Relaxed crystal structures

Li7Cu2Au2Si4 (P-42m), relaxed in r2SCAN:
{"group": "P-42m", "cell": {"a": 5.805, "c": 5.985}, "sites": [["Au", "1a", 0, 0, 0], ["Au", "1d", 0.5, 0.5, 0], ["Cu", "2f", 0.5, 0, 0.5], ["Si", "4n", 0.2625, 0.2625, 0.2777], ["Li", "2e", 0.5, 0, 0], ["Li", "1c", 0, 0, 0.5], ["Li", "4n", 0.2625, 0.2625, 0.7248]]}
